Relaxed point defects in ZrRuTe (F-43m)

Each is one defect in a periodic cell, named by the atoms that it adds and removes. Nearby atoms may have rearranged, and its site needn't be the most stable one. Unless it was free, the lattice is the bulk crystal's, which may come from another functional.

Ru in place of one Te atom (Ru17Te15Zr16, charge -5, atomic moments summing to 0.9 μB), relaxed in r2SCAN+rVV10:
48
Lattice="-6.2724 6.2724 -6.2724 6.2724 6.2724 -6.2724 -6.2724 -6.2724 -6.2724" pbc="T T T"
Zr -3.136 6.449 -15.676
Ru -7.849 1.577 -14.114
Ru -4.693 4.71 -14.128
Te -6.265 3.151 -12.559
Zr -6.224 6.307 -12.591
Zr -6.319 0.036 -12.51
Te -3.159 0.003 -12.545
Zr -3.135 3.133 -12.547
Te -3.112 6.268 -12.54
Te 0.002 9.388 -12.539
Ru 1.475 1.492 -11.056
Ru -7.727 4.79 -11.084
Ru -7.85 -1.566 -10.971
Ru -4.7 1.575 -10.973
Ru -1.571 4.691 -10.971
Ru -4.697 7.846 -10.993
Ru -1.57 10.972 -10.993
Te -6.266 -0.011 -9.396
Zr -3.136 0.002 -9.415
Te -0.006 -0.006 -9.428
Ru -9.393 3.148 -9.405
Zr -6.426 3.136 -9.412
Te -3.14 3.137 -9.41
Zr 0.141 3.141 -9.406
Zr 3.131 6.057 -9.412
Zr -3.139 6.267 -9.412
Te -0.009 6.285 -9.395
Zr 0.001 9.408 -9.416
Ru -1.572 1.577 -7.857
Ru -4.703 4.696 -7.852
Ru -4.694 -1.58 -7.837
Ru -7.731 1.468 -7.757
Ru 1.443 4.796 -7.748
Zr 3.131 3.137 -6.479
Te -6.278 -3.154 -6.281
Te -3.112 0.008 -6.279
Zr -3.14 3.136 -6.28
Te -0.01 3.151 -6.262
Te -3.155 6.271 -6.277
Zr -6.226 -0.042 -6.24
Zr -3.136 -3.127 -6.1
Ru -4.699 1.553 -4.704
Te 0.002 0.009 -3.16
Te -3.135 3.126 -3.137
Zr 0 3.132 -3.139
Te 3.138 3.138 -3.147
Ru -1.569 1.553 -1.574
Zr -0.036 -0.034 -0.037

Te in place of one Zr atom (Ru16Te17Zr15, charge -2), relaxed in r2SCAN+rVV10:
48
Lattice="-6.2724 6.2724 -6.2724 6.2724 6.2724 -6.2724 -6.2724 -6.2724 -6.2724" pbc="T T T"
Ru -4.69 4.688 -14.099
Zr -6.272 6.265 -12.552
Te -3.136 6.27 -12.556
Te -3.305 0.009 -12.531
Zr -9.426 3.105 -12.544
Te -6.278 3.135 -12.547
Zr -3.136 3.123 -12.546
Te -0.015 3.22 -12.547
Ru -7.856 4.687 -10.995
Ru -1.594 4.729 -10.97
Ru -4.676 7.849 -11.011
Ru -4.743 1.611 -10.93
Ru 1.583 1.632 -10.91
Ru -1.578 10.927 -10.939
Te -6.254 6.274 -9.509
Zr -9.427 -0.002 -9.438
Te -6.278 -0.005 -9.408
Zr -3.139 -0.002 -9.417
Te -3.141 3.139 -9.405
Zr -0.009 3.113 -9.429
Te 3.131 3.133 -9.41
Zr -6.285 3.152 -9.39
Zr -3.131 6.278 -9.41
Te 0.004 6.267 -9.413
Zr 3.151 6.261 -9.39
Te -3.131 9.411 -9.411
Zr 0.011 9.421 -9.43
Te -0.019 -0.004 -9.32
Ru -4.688 -1.555 -7.855
Ru -7.856 1.547 -7.856
Ru -4.699 4.673 -7.87
Ru 1.542 4.669 -7.873
Ru -1.535 7.872 -7.889
Ru -1.595 1.574 -7.812
Zr -6.272 -0.01 -6.277
Te -3.136 -0.013 -6.271
Te -6.256 3.035 -6.269
Zr -3.133 3.135 -6.265
Te 0.004 3.13 -6.275
Zr 3.15 3.151 -6.283
Te -6.284 6.224 -6.311
Te -2.97 6.257 -6.288
Zr -0.001 6.265 -6.277
Ru -4.678 1.533 -4.695
Ru -1.536 4.655 -4.672
Te -3.131 3.132 -3.133
Zr 0.011 3.113 -3.122
Ru -1.58 1.608 -1.619

Te in place of one Zr atom (Ru16Te17Zr15, charge -4), loosely relaxed in r2SCAN+rVV10:
48
Lattice="-6.2724 6.2724 -6.2724 6.2724 6.2724 -6.2724 -6.2724 -6.2724 -6.2724" pbc="T T T"
Ru -4.693 4.703 -14.098
Te -6.265 3.133 -12.561
Zr -3.133 3.117 -12.569
Zr -6.274 6.264 -12.557
Te -3.139 6.269 -12.55
Te -3.257 -0.002 -12.537
Zr -9.427 3.105 -12.549
Te -0.012 3.261 -12.482
Ru -7.872 4.659 -11.032
Ru -4.688 7.832 -11.008
Ru -4.747 1.594 -10.944
Ru 1.59 1.633 -10.913
Ru -1.602 4.757 -10.943
Ru -1.661 10.87 -10.876
Te -6.271 6.205 -9.537
Zr -0.009 9.445 -9.454
Zr -9.426 -0.004 -9.435
Te -6.268 -0.02 -9.404
Zr -3.136 -0.026 -9.42
Zr -6.28 3.115 -9.427
Te -3.134 3.126 -9.417
Zr -0.006 3.146 -9.394
Te 3.136 3.141 -9.402
Zr -3.142 6.273 -9.399
Te 0.013 6.283 -9.411
Zr 3.148 6.286 -9.391
Te 3.113 9.425 -9.428
Te -0.019 0.045 -9.307
Ru -7.87 1.519 -7.876
Ru -4.675 4.649 -7.898
Ru 1.532 4.67 -7.869
Ru -1.519 7.875 -7.888
Ru 4.6 7.932 -7.936
Ru -4.694 -1.552 -7.84
Ru -1.601 1.593 -7.794
Zr -6.273 0.004 -6.274
Te -3.14 -0.008 -6.272
Te -6.277 3.032 -6.322
Zr -3.141 3.141 -6.271
Te 0.01 3.126 -6.258
Zr 3.145 3.146 -6.258
Te -6.117 6.294 -6.305
Te -2.911 6.256 -6.281
Zr 0.029 6.262 -6.274
Ru -4.688 1.539 -4.711
Ru -1.519 4.649 -4.662
Zr -0.011 3.079 -3.088
Te 3.113 3.115 -3.119

Te in place of one Zr atom (Ru16Te17Zr15, charge -3, atomic moments summing to 0.7 μB), relaxed in r2SCAN+rVV10:
48
Lattice="-6.2724 6.2724 -6.2724 6.2724 6.2724 -6.2724 -6.2724 -6.2724 -6.2724" pbc="T T T"
Ru -4.688 4.695 -14.094
Zr -9.425 3.108 -12.55
Te -6.271 3.135 -12.554
Zr -3.136 3.12 -12.555
Zr -6.272 6.265 -12.553
Te -3.278 0.001 -12.542
Te -0.015 3.244 -12.515
Te -3.138 6.271 -12.549
Ru -7.868 4.672 -11.016
Ru -1.598 4.742 -10.955
Ru -4.687 7.838 -11.006
Ru -4.745 1.602 -10.942
Ru 1.583 1.623 -10.921
Ru -1.63 10.891 -10.9
Te -6.275 6.237 -9.52
Zr -9.42 -0.006 -9.43
Te -6.27 -0.011 -9.406
Zr -3.132 -0.015 -9.425
Zr -6.282 3.134 -9.408
Te -3.138 3.132 -9.41
Zr -0.009 3.129 -9.413
Te 3.132 3.135 -9.407
Zr -3.143 6.274 -9.398
Te 0.005 6.277 -9.412
Zr 3.142 6.273 -9.395
Te -3.146 9.397 -9.402
Zr -0.001 9.435 -9.444
Te 3.128 9.412 -9.415
Te -0.007 0.02 -9.315
Ru -7.864 1.532 -7.866
Ru -4.687 4.654 -7.89
Ru 1.532 4.667 -7.877
Ru -1.529 7.875 -7.887
Ru -4.691 -1.553 -7.847
Ru -1.593 1.583 -7.807
Zr -6.272 0 -6.276
Te -3.137 -0.007 -6.274
Te -6.268 3.038 -6.297
Zr -3.138 3.139 -6.27
Te 0.007 3.129 -6.266
Zr 3.146 3.149 -6.267
Te -6.186 6.288 -6.308
Te -2.931 6.257 -6.274
Zr 0.017 6.265 -6.275
Ru -4.684 1.535 -4.703
Ru -1.524 4.648 -4.661
Zr 0 3.094 -3.103
Ru -1.626 1.63 -1.638

Te in place of one Ru atom (Ru15Te17Zr16, charge -2, atomic moments summing to 1.3 μB), loosely relaxed in r2SCAN+rVV10:
48
Lattice="-6.2724 6.2724 -6.2724 6.2724 6.2724 -6.2724 -6.2724 -6.2724 -6.2724" pbc="T T T"
Ru -4.596 4.667 -14.081
Zr -3.141 3.158 -12.569
Te -3.135 6.31 -12.56
Te -3.124 0.04 -12.548
Te -6.323 3.143 -12.55
Ru -4.712 1.599 -11.011
Ru -1.596 4.775 -10.97
Te 1.185 1.225 -10.624
Te -3.142 -3.13 -9.366
Zr -9.294 -0.048 -9.365
Te -6.261 0.033 -9.44
Zr -3.225 0.03 -9.436
Te -3.127 3.143 -9.447
Zr -6.242 3.164 -9.425
Zr -3.115 6.288 -9.44
Te 0.025 6.296 -9.436
Zr 0.006 9.325 -9.424
Zr -0.06 3.283 -9.348
Te -0.521 -0.519 -8.885
Ru -4.707 -1.501 -7.908
Ru -4.713 4.68 -7.912
Ru -1.512 7.848 -7.902
Ru -7.778 1.561 -7.821
Ru -1.617 1.684 -7.8
Ru 1.56 4.774 -7.814
Te -6.366 -2.974 -6.434
Zr -6.317 6.223 -6.415
Te -3.003 6.195 -6.408
Zr -6.263 0.04 -6.3
Te -3.144 -0.039 -6.273
Zr -3.118 3.14 -6.297
Te 0.032 3.142 -6.283
Te -6.244 3.152 -6.28
Zr 3.157 3.159 -6.275
Zr 0.029 6.29 -6.301
Zr 0.003 0.01 -6.189
Zr -3.412 -3.375 -6.033
Ru 4.661 4.665 -4.818
Ru -1.515 -1.511 -4.713
Ru -4.685 1.569 -4.726
Ru 1.589 1.588 -4.706
Ru -1.505 4.681 -4.701
Te 0.023 0.029 -3.159
Te -3.131 3.151 -3.169
Zr 0.01 3.164 -3.176
Te -2.999 -2.997 -3.053
Zr -3.116 0.032 -3.15
Ru -1.593 1.557 -1.64

Te in place of one Ru atom (Ru15Te17Zr16, charge -4), loosely relaxed in r2SCAN+rVV10:
48
Lattice="-6.2724 6.2724 -6.2724 6.2724 6.2724 -6.2724 -6.2724 -6.2724 -6.2724" pbc="T T T"
Ru -4.613 4.66 -14.068
Te -3.066 0.057 -12.552
Zr -3.143 3.187 -12.593
Te -3.131 6.327 -12.616
Te -6.349 3.131 -12.536
Ru -4.694 1.612 -11.021
Ru -1.584 4.804 -11.007
Te 0.946 0.983 -10.392
Te -9.402 -3.062 -9.458
Zr -9.247 0.065 -9.475
Te -6.256 0.051 -9.456
Te -3.066 3.148 -9.46
Zr 0.07 3.344 -9.477
Zr -3.095 6.303 -9.465
Te 0.043 6.305 -9.455
Zr -3.255 0.043 -9.45
Zr -6.217 3.183 -9.435
Zr 0.024 9.29 -9.442
Te -3.157 -3.14 -9.334
Te -0.731 -0.731 -8.677
Ru -4.774 -1.482 -7.927
Ru -4.675 4.692 -7.94
Ru -1.476 7.786 -7.934
Ru -7.753 1.595 -7.833
Ru -1.628 1.663 -7.784
Ru 1.598 4.804 -7.829
Zr -6.2 6.341 -6.482
Te -6.341 -2.997 -6.408
Te -3.018 6.225 -6.388
Te -3.158 -0.072 -6.264
Zr -6.253 0.062 -6.315
Zr -3.092 3.136 -6.318
Te -6.231 3.21 -6.29
Te 0.042 3.155 -6.344
Zr 3.18 3.184 -6.275
Zr 0.056 6.301 -6.318
Zr 0.021 0.031 -6.154
Zr -3.71 -3.666 -5.745
Ru 4.647 4.65 -4.802
Ru -4.668 1.586 -4.745
Ru 1.604 1.608 -4.724
Ru -1.48 4.695 -4.731
Ru -1.479 -1.478 -4.648
Te 0.042 0.048 -3.168
Zr -3.095 0.054 -3.165
Zr 0.018 3.178 -3.198
Te -3.021 -3.021 -3.087
Ru -1.583 1.598 -1.668

Te in place of one Ru atom (Ru15Te17Zr16, charge -1, atomic moments summing to 0.6 μB), loosely relaxed in r2SCAN+rVV10:
48
Lattice="-6.2724 6.2724 -6.2724 6.2724 6.2724 -6.2724 -6.2724 -6.2724 -6.2724" pbc="T T T"
Te -4.898 7.621 -16.98
Zr -3.043 6.16 -15.562
Ru -4.61 4.665 -14.067
Te -3.147 0.026 -12.551
Zr -3.14 3.142 -12.553
Te -6.304 3.139 -12.546
Te -3.141 6.297 -12.525
Ru -7.814 -1.58 -10.958
Ru -4.715 1.587 -11.003
Ru -1.592 4.743 -10.955
Te -3.151 -3.133 -9.387
Te -6.271 0.032 -9.438
Zr -3.214 0.009 -9.425
Te -3.141 3.132 -9.434
Zr -6.241 3.157 -9.417
Zr -3.127 6.273 -9.445
Te 0.016 6.294 -9.434
Zr -0.009 9.347 -9.414
Zr -0.073 3.266 -9.326
Te -0.401 -0.399 -9.025
Ru -4.691 -1.509 -7.906
Ru -4.74 4.668 -7.901
Ru -1.517 7.877 -7.903
Ru -7.798 1.539 -7.812
Ru -1.627 1.663 -7.793
Ru 1.528 4.754 -7.819
Te -2.997 6.166 -6.462
Te -6.37 -2.988 -6.445
Zr -6.272 0.022 -6.294
Te -3.149 -0.021 -6.273
Te -6.258 3.133 -6.273
Zr -3.137 3.133 -6.286
Te 0.009 3.141 -6.268
Zr 3.131 3.146 -6.276
Zr -6.339 6.199 -6.338
Zr 0.013 6.284 -6.294
Zr -0.005 0.011 -6.212
Zr -3.279 -3.241 -6.137
Ru -1.518 -1.507 -4.751
Ru 4.642 4.662 -4.82
Ru -4.696 1.562 -4.722
Ru 1.569 1.58 -4.701
Te -3.147 3.128 -3.162
Zr -0.009 3.161 -3.175
Zr -3.124 0.033 -3.144
Te 0.012 0.021 -3.141
Te -2.952 -2.945 -3.023
Ru -1.608 1.543 -1.624

Te in place of one Ru atom (Ru15Te17Zr16, charge -3, atomic moments summing to 0.6 μB), loosely relaxed in r2SCAN+rVV10:
48
Lattice="-6.2724 6.2724 -6.2724 6.2724 6.2724 -6.2724 -6.2724 -6.2724 -6.2724" pbc="T T T"
Ru -4.606 4.669 -14.072
Te -3.097 0.055 -12.553
Zr -3.154 3.182 -12.584
Te -3.126 6.32 -12.6
Te -6.345 3.142 -12.543
Ru -4.706 1.612 -11.016
Ru -1.581 4.793 -10.993
Te 1.012 1.05 -10.448
Te -3.084 3.146 -9.455
Zr -3.101 6.298 -9.462
Te -9.402 -3.075 -9.45
Zr -9.245 0.036 -9.438
Te -6.253 0.042 -9.446
Zr -3.247 0.044 -9.449
Zr -6.225 3.177 -9.433
Zr 0.026 3.326 -9.423
Te 0.04 6.303 -9.447
Zr 0.024 9.3 -9.436
Te -3.146 -3.135 -9.349
Te -0.686 -0.681 -8.738
Ru -4.747 -1.494 -7.916
Ru -4.688 4.69 -7.928
Ru -1.487 7.808 -7.92
Ru -7.762 1.586 -7.833
Ru -1.612 1.675 -7.786
Ru 1.585 4.792 -7.827
Te -6.358 -2.988 -6.422
Te -3.021 6.219 -6.403
Zr -6.266 6.274 -6.442
Te -3.146 -0.063 -6.267
Zr -6.25 0.052 -6.309
Zr -3.094 3.135 -6.307
Te -6.229 3.177 -6.29
Te 0.039 3.159 -6.319
Zr 3.177 3.176 -6.285
Zr 0.043 6.302 -6.309
Zr 0.021 0.029 -6.165
Zr -3.612 -3.568 -5.842
Ru 4.668 4.667 -4.831
Ru -1.494 -1.493 -4.67
Ru -4.669 1.577 -4.739
Ru 1.598 1.6 -4.72
Ru -1.493 4.697 -4.721
Zr -3.099 0.049 -3.16
Te 0.036 0.041 -3.161
Zr 0.018 3.174 -3.196
Te -3.02 -3.013 -3.096
Ru -1.582 1.585 -1.655

One Ru vacancy (Ru35Te36Zr36, charge +2), relaxed in r2SCAN+rVV10:
107
Lattice="0 -6.2724 12.5449 12.5449 0 6.2724 -6.2724 12.5449 0" pbc="T T T"
Zr 0.062 0.055 0.059
Ru -1.545 4.681 1.598
Te -0.005 -0.003 3.14
Zr 3.081 0.056 3.081
Zr 0.056 3.083 3.084
Te 3.136 3.137 3.138
Zr -3.13 6.266 3.142
Te -0.003 6.272 3.139
Te -3.137 9.407 3.135
Zr -0.004 9.415 3.144
Ru 1.597 -1.541 4.681
Ru 4.68 1.543 4.681
Ru -1.544 1.598 4.684
Ru 1.539 4.683 4.685
Ru -1.568 7.844 4.704
Ru 4.699 7.835 4.699
Ru 1.569 10.982 4.704
Zr 0.012 0.01 6.28
Te 3.133 0 6.274
Zr 6.27 -0.005 6.267
Te 9.41 -0.001 6.269
Zr -3.132 3.141 6.274
Te -0.005 3.138 6.278
Zr 3.125 3.127 6.279
Te 6.26 3.125 6.265
Zr 9.407 3.125 6.281
Te -3.14 6.274 6.27
Zr -0.004 6.27 6.275
Te 3.125 6.264 6.266
Zr 6.27 6.264 6.268
Te 9.41 6.256 6.279
Te -6.263 9.415 6.261
Zr -3.129 9.417 6.269
Te -0.001 9.408 6.274
Zr 3.141 9.409 6.269
Te 6.269 9.401 6.267
Ru 4.704 -1.563 7.841
Ru 1.565 1.57 7.845
Ru 7.843 1.57 7.835
Ru 4.695 4.699 7.833
Ru -4.702 7.85 7.843
Ru 1.568 7.845 7.84
Ru 7.845 7.841 7.839
Ru 4.73 11.002 7.811
Ru -1.574 4.713 7.851
Zr 0.015 -3.141 9.406
Te 3.137 -3.133 9.409
Zr 6.274 -3.13 9.414
Te 0.005 -0.003 9.424
Zr 3.142 -0.002 9.418
Te 6.27 0.003 9.406
Zr 9.409 0.011 9.398
Te -3.144 3.138 9.418
Zr -0.005 3.142 9.421
Te 3.128 3.138 9.417
Zr 6.27 3.137 9.409
Te 9.405 3.133 9.409
Zr -3.145 6.285 9.409
Te -0.008 6.282 9.415
Zr 3.136 6.275 9.408
Te 6.269 6.264 9.402
Te 3.142 9.415 9.399
Zr 6.286 9.405 9.396
Ru 1.597 -1.586 11.004
Ru 7.85 -1.558 10.972
Ru -1.57 1.57 10.995
Ru 4.703 1.57 10.98
Ru -4.73 4.729 11.002
Ru 1.56 4.718 10.987
Ru 7.844 4.705 10.976
Ru -1.589 7.874 11.002
Ru 4.714 7.853 10.967
Te -0.001 -3.136 12.543
Te 6.277 -3.132 12.543
Zr 9.421 -3.128 12.541
Te 3.135 0.002 12.549
Zr 6.275 -0.001 12.542
Te 9.417 0.006 12.542
Zr 3.138 3.142 12.547
Te 6.272 3.136 12.545
Te -3.132 6.269 12.54
Te 3.143 6.278 12.542
Zr 6.275 6.274 12.542
Zr 3.084 -3.187 12.602
Zr 0.009 0.004 12.56
Zr -3.144 3.131 12.558
Te -0.008 3.147 12.556
Zr 0.008 6.287 12.557
Ru 7.845 -4.697 14.116
Ru 4.685 -1.589 14.088
Ru 10.994 -1.563 14.115
Ru 1.563 1.569 14.117
Ru 7.843 1.569 14.117
Ru -1.59 4.732 14.143
Ru 4.708 4.71 14.116
Te 6.273 -6.27 15.68
Zr 6.28 -3.145 15.674
Te 9.422 -3.142 15.684
Zr 3.129 0.003 15.675
Te 6.268 -0.011 15.675
Zr 9.414 -0.002 15.687
Te 3.134 3.138 15.678
Zr 6.271 3.137 15.685
Zr 3.147 6.27 15.687
Te 6.274 6.272 15.68
Ru 7.842 -1.581 17.249
Ru 11.005 -4.728 17.273

One interstitial Ru atom (Ru37Te36Zr36, charge +2), relaxed in r2SCAN+rVV10:
109
Lattice="0 -6.2724 12.5449 12.5449 0 6.2724 -6.2724 12.5449 0" pbc="T T T"
Te -3.132 6.275 0.003
Ru 1.561 1.576 1.583
Ru -1.56 4.709 1.57
Te -0.008 0.003 3.138
Zr 3.139 -0.001 3.139
Zr 0.005 3.143 3.137
Te 3.145 3.141 3.131
Zr -3.135 6.275 3.136
Te 0.002 6.281 3.132
Te -3.131 9.401 3.135
Zr 0 9.41 3.137
Ru 1.584 -1.584 4.692
Ru 4.7 1.572 4.709
Ru 1.593 4.73 4.683
Ru -1.564 7.836 4.713
Ru 4.713 7.852 4.696
Ru 1.566 10.981 4.703
Ru -1.568 1.572 4.789
Zr 0.037 -0.038 6.236
Te 0.064 3.199 6.209
Te 3.136 0.004 6.275
Zr 6.274 0.001 6.272
Te 9.404 0.001 6.267
Zr 12.531 0.014 6.289
Zr 3.143 3.141 6.268
Te 6.27 3.128 6.278
Zr 9.41 3.135 6.277
Te -3.134 6.273 6.278
Zr 0.006 6.277 6.27
Te 3.145 6.28 6.267
Zr 6.274 6.273 6.274
Zr -3.133 9.405 6.274
Te -0.004 9.413 6.269
Zr 3.135 9.411 6.27
Te 6.261 9.412 6.281
Ru 4.695 -1.561 7.841
Ru -1.568 1.568 7.84
Ru 1.485 1.57 7.841
Ru 7.849 1.567 7.848
Ru -1.568 4.623 7.842
Ru 4.699 4.7 7.838
Ru -4.705 7.841 7.849
Ru 1.56 7.834 7.832
Ru 7.846 7.846 7.835
Ru 4.696 10.987 7.85
Zr 0.004 -3.141 9.414
Te 3.139 -3.142 9.41
Zr 3.141 -0.003 9.413
Te 6.267 -0.004 9.398
Zr 9.406 -0.004 9.406
Te 3.139 3.128 9.403
Zr 6.274 3.137 9.407
Te 9.414 3.132 9.406
Zr 0.04 3.172 9.448
Zr -3.141 6.274 9.415
Te -0.005 6.268 9.403
Zr 3.139 6.272 9.41
Te 6.264 6.278 9.402
Zr -0.012 9.394 9.395
Te 3.13 9.397 9.399
Zr 6.273 9.407 9.41
Te 0.06 -0.065 9.469
Te -3.203 3.197 9.473
Ru -1.569 1.569 10.893
Ru 1.59 -1.587 10.999
Ru 7.818 -1.589 10.954
Ru 4.706 1.563 10.976
Ru -4.727 4.729 11.002
Ru 1.586 4.719 10.992
Ru 7.825 4.723 10.962
Ru -1.574 7.829 10.971
Ru 4.701 7.848 10.984
Te 0 -3.141 12.549
Te 6.266 -3.149 12.539
Zr 9.407 -3.142 12.542
Te 9.345 -0.067 12.48
Zr 0.004 -0.002 12.549
Te 3.139 -0.003 12.548
Zr 6.273 -0.005 12.539
Te -0.008 3.131 12.545
Zr 3.141 3.135 12.547
Te 6.268 3.129 12.547
Zr 9.372 3.175 12.509
Zr 0.004 6.271 12.548
Zr 6.271 6.273 12.547
Zr 3.149 -3.148 12.558
Zr -3.141 3.141 12.552
Te -3.143 6.276 12.555
Te 3.141 6.271 12.551
Te 6.267 9.402 12.551
Ru 7.846 -4.698 14.111
Ru 4.718 -1.559 14.107
Ru 10.978 -1.486 14.114
Ru 1.563 1.571 14.103
Ru 7.924 1.569 14.111
Ru -1.57 4.701 14.109
Ru 4.711 4.698 14.117
Te 6.269 -6.272 15.678
Zr 6.275 -3.139 15.683
Te 9.412 -3.139 15.675
Zr 3.153 0.016 15.669
Te 6.273 0.003 15.676
Zr 9.372 -0.038 15.717
Te 3.129 3.138 15.678
Zr 6.271 3.14 15.686
Zr 3.136 6.272 15.681
Te 6.261 6.275 15.684
Ru 10.977 -4.693 17.246
Ru 7.827 -1.583 17.268

One interstitial Zr atom (Ru36Te36Zr37, charge +4), relaxed in r2SCAN+rVV10:
109
Lattice="0 -6.2724 12.5449 12.5449 0 6.2724 -6.2724 12.5449 0" pbc="T T T"
Te -3.136 6.274 0.032
Ru 1.562 1.578 1.572
Ru -1.557 4.709 1.57
Te -0.003 0.003 3.107
Zr 3.142 0.007 3.135
Zr 0.009 3.141 3.118
Te 3.142 3.135 3.129
Zr -3.13 6.28 3.145
Te -0.008 6.282 3.144
Te -3.13 9.404 3.145
Te -0.002 12.542 3.137
Zr -0.001 9.413 3.15
Ru 1.576 -1.569 4.705
Ru 4.707 1.579 4.706
Ru 1.591 4.731 4.685
Ru -1.564 7.845 4.723
Ru 4.706 7.846 4.7
Ru 1.567 10.98 4.704
Ru -1.565 1.574 4.767
Zr 0.098 -0.091 6.18
Te 0.076 3.22 6.196
Te 3.17 0.01 6.274
Zr 6.287 0.003 6.27
Te 9.412 -0.004 6.258
Zr 12.541 0.003 6.271
Zr 3.159 3.142 6.27
Te 6.279 3.128 6.275
Zr 9.42 3.129 6.267
Te -3.135 6.302 6.282
Zr 0.007 6.298 6.277
Te 3.143 6.28 6.277
Zr 6.271 6.276 6.276
Zr -3.126 9.416 6.285
Te 0.002 9.423 6.277
Zr 3.136 9.412 6.27
Te 6.262 9.404 6.28
Ru 4.704 -1.552 7.847
Zr -1.571 1.563 7.839
Ru 1.507 1.571 7.841
Ru 7.858 1.569 7.839
Ru -1.569 4.65 7.846
Ru 4.708 4.7 7.835
Ru 1.565 7.844 7.837
Ru 7.847 7.848 7.845
Ru 4.7 10.984 7.843
Ru -4.706 7.842 7.853
Zr 0.003 -3.159 9.411
Te 3.141 -3.131 9.406
Zr 6.27 -3.132 9.406
Zr 3.157 0 9.411
Te 6.279 0.007 9.399
Zr 9.415 -0.003 9.386
Te 3.165 3.132 9.404
Zr 6.281 3.133 9.403
Te 9.417 3.134 9.38
Zr -3.139 6.293 9.419
Te -0.005 6.305 9.407
Zr 3.14 6.275 9.406
Te 6.265 6.277 9.402
Te 3.139 9.401 9.4
Zr 6.27 9.407 9.408
Te 0.074 -0.079 9.487
Te -3.217 3.215 9.486
Zr 0.092 3.232 9.505
Ru -1.572 1.569 10.917
Ru 1.588 -1.585 10.998
Ru 7.821 -1.588 10.954
Ru 4.705 1.56 10.976
Ru -4.729 4.727 11
Ru 1.572 4.711 10.984
Ru 7.836 4.713 10.972
Ru -1.577 7.843 10.973
Ru 4.701 7.839 10.982
Zr 9.406 -3.163 12.541
Te -0.005 -3.144 12.54
Zr 3.139 -3.138 12.55
Te 6.264 -3.144 12.545
Te 9.332 -0.082 12.464
Zr 6.255 -0.005 12.543
Te 6.242 3.126 12.547
Zr 9.318 3.234 12.454
Te 6.268 9.377 12.548
Zr 0.001 -0.002 12.566
Te 3.13 0.002 12.55
Zr -3.141 3.141 12.568
Te -0.014 3.132 12.578
Zr 3.129 3.128 12.553
Te -3.137 6.279 12.553
Zr -0.007 6.275 12.552
Te 3.138 6.264 12.552
Zr 6.267 6.266 12.55
Ru 7.839 -4.705 14.107
Ru 4.707 -1.56 14.105
Ru 10.978 -1.508 14.113
Ru 1.556 1.566 14.112
Ru 7.902 1.569 14.112
Ru -1.577 4.705 14.117
Ru 4.702 4.69 14.117
Te 9.409 -3.171 15.67
Zr 6.27 -3.141 15.675
Zr 3.134 0.005 15.678
Te 6.241 0 15.677
Te 3.121 3.13 15.683
Zr 6.249 3.132 15.686
Zr 3.132 6.259 15.68
Te 6.261 6.263 15.675
Zr 9.316 -0.094 15.776
Ru 10.982 -4.702 17.238
Ru 7.84 -1.572 17.254

One Zr vacancy (Ru36Te36Zr35, charge -4), relaxed in r2SCAN+rVV10:
107
Lattice="0 -6.2724 12.5449 12.5449 0 6.2724 -6.2724 12.5449 0" pbc="T T T"
Ru -1.559 4.718 1.562
Ru 1.679 1.68 1.676
Te 0.005 -0.004 3.011
Zr 3.14 0.022 3.134
Te 6.266 0.002 3.139
Zr 0.029 3.136 3.127
Zr -3.133 6.273 3.126
Te 0.001 6.269 3.135
Te -3.145 9.414 3.127
Zr 0.001 9.42 3.138
Te 3.165 3.168 3.164
Zr 3.149 6.295 3.151
Ru 1.571 -1.563 4.711
Ru -1.556 1.567 4.698
Ru 4.731 1.592 4.726
Ru 1.586 4.729 4.723
Ru -1.568 7.843 4.704
Ru 4.708 7.847 4.715
Ru 1.558 10.985 4.713
Zr 0.01 -0.002 6.227
Zr -3.12 3.125 6.25
Zr 9.418 3.142 6.249
Te 3.155 -0.002 6.261
Zr 6.312 0.007 6.278
Te 9.525 0.002 6.272
Te 0.012 3.129 6.254
Zr 3.154 3.147 6.283
Te 6.289 3.161 6.28
Te -3.138 6.268 6.273
Zr 0.002 6.273 6.272
Te 3.14 6.288 6.285
Zr 6.276 6.316 6.28
Zr -3.146 9.407 6.272
Te 0.001 9.408 6.274
Zr 3.138 9.416 6.299
Te 6.273 9.526 6.276
Ru 4.706 -1.57 7.845
Ru 1.585 1.569 7.83
Ru 7.836 1.575 7.84
Ru -1.549 4.689 7.818
Ru -4.71 7.834 7.83
Ru 7.839 7.835 7.842
Ru 4.706 4.716 7.857
Ru 1.546 7.823 7.859
Ru 4.595 10.867 7.952
Te 3.121 -3.152 9.412
Zr -0.022 -3.142 9.405
Te 0.007 -0.018 9.381
Zr 3.137 -0.011 9.409
Te 6.275 -0.001 9.404
Zr 9.414 -0.02 9.399
Te -3.11 3.107 9.375
Zr 0.011 3.12 9.398
Te 3.139 3.13 9.412
Zr 6.285 3.136 9.409
Te 9.423 3.132 9.393
Zr -3.144 6.247 9.409
Te -0.019 6.257 9.413
Zr 3.127 6.262 9.426
Te 6.272 6.281 9.427
Zr -0.021 9.394 9.42
Te 3.103 9.379 9.435
Zr 6.251 9.411 9.411
Ru -4.595 4.592 10.866
Ru 1.569 -1.559 10.972
Ru 7.815 -1.577 10.987
Ru -1.547 1.545 10.954
Ru 4.704 1.572 10.975
Ru 1.558 4.69 10.978
Ru 7.845 4.702 10.978
Ru -1.574 7.833 10.981
Ru 4.683 7.821 11.002
Te 0 -3.255 12.54
Te 6.245 -3.139 12.545
Zr 9.392 -3.141 12.545
Te -3.133 0.004 12.539
Zr 0.006 -0.037 12.538
Te 3.132 -0.005 12.543
Zr 6.271 0.003 12.543
Te 9.409 -0.003 12.516
Zr -3.137 3.134 12.522
Te -0.011 3.115 12.544
Te 6.271 3.138 12.547
Te -3.261 6.266 12.547
Zr -0.044 6.264 12.547
Te 6.268 9.402 12.538
Zr 3.128 -3.14 12.566
Zr 3.138 3.137 12.557
Te 3.108 6.262 12.561
Zr 6.267 6.268 12.583
Ru 7.81 -4.692 14.103
Ru 10.967 -1.556 14.08
Ru 4.716 -1.539 14.122
Ru 1.573 1.569 14.117
Ru 7.852 1.559 14.085
Ru -1.561 4.704 14.111
Ru 4.701 4.707 14.107
Zr 6.274 -3.118 15.686
Te 9.379 -3.109 15.651
Te 6.273 0.024 15.68
Zr 9.415 0 15.662
Te 3.138 3.149 15.694
Zr 6.294 3.144 15.684
Zr 3.135 6.295 15.689
Te 6.267 6.269 15.797
Ru 10.869 -4.59 17.14
Ru 7.832 -1.535 17.238
